Relaxed point defects in YZrN2 (R-3m)

Each is one defect in a periodic cell, named by the atoms that it adds and removes. Nearby atoms may have rearranged, and its site needn't be the most stable one. Unless it was free, the lattice is the bulk crystal's, which may come from another functional.

O in place of one N atom (N31OY16Zr16), relaxed in r2SCAN:
64
Lattice="6.6514 -3.8402 -5.491 0 7.6804 -5.491 6.6514 3.8402 5.491" pbc="T T T"
Y 6.651 3.84 -10.966
N 6.651 1.928 -9.489
N 4.995 4.796 -9.489
N 8.308 4.796 -9.489
Zr 6.651 0.009 -8.237
Zr 3.333 5.756 -8.237
Zr 9.969 5.756 -8.237
O 6.651 3.84 -6.941
Y 6.651 1.896 -5.46
Y 4.967 4.812 -5.46
Y 8.335 4.812 -5.46
N 3.321 0.001 -4.013
N 6.651 -0.012 -4.022
N 9.982 0.001 -4.013
N 1.662 2.875 -4.013
N 4.995 2.884 -4.03
N 8.308 2.884 -4.03
N 11.641 2.875 -4.013
N 3.315 5.767 -4.022
N 6.651 5.753 -4.03
N 9.988 5.767 -4.022
N 4.992 8.644 -4.013
N 8.311 8.644 -4.013
Zr 6.651 -1.838 -2.782
Zr 1.734 6.679 -2.782
Zr 11.568 6.679 -2.782
Zr 1.661 0.959 -2.743
Zr 4.976 0.972 -2.742
Zr 8.327 0.972 -2.742
Zr 3.33 3.823 -2.742
Zr 6.651 3.84 -2.742
Zr 9.973 3.823 -2.742
Zr 5.005 6.725 -2.742
Zr 8.298 6.725 -2.742
N 5 -0.973 -1.477
N 8.303 -0.973 -1.477
N 3.324 1.919 -1.473
N 6.651 1.925 -1.473
N 9.978 1.919 -1.473
N 1.657 4.817 -1.477
N 4.993 4.798 -1.473
N 8.31 4.798 -1.473
N 11.645 4.817 -1.477
N 3.309 7.677 -1.477
N 6.651 7.682 -1.473
N 9.994 7.677 -1.477
Y 3.329 0.007 -0.012
Y 6.651 0.003 -0.002
Y 9.973 0.007 -0.012
Y 1.671 2.88 -0.012
Y 4.989 2.88 0.003
Y 8.314 2.88 0.003
Y 11.632 2.88 -0.012
Y 3.328 5.759 -0.002
Y 6.651 5.76 0.003
Y 9.974 5.759 -0.002
Y 4.993 8.634 -0.012
Y 8.31 8.634 -0.012
N 6.651 3.84 1.479
Zr 6.651 1.922 2.748
Zr 4.99 4.799 2.748
N 4.991 2.882 4.014
N 8.312 2.882 4.014
N 6.651 5.757 4.014
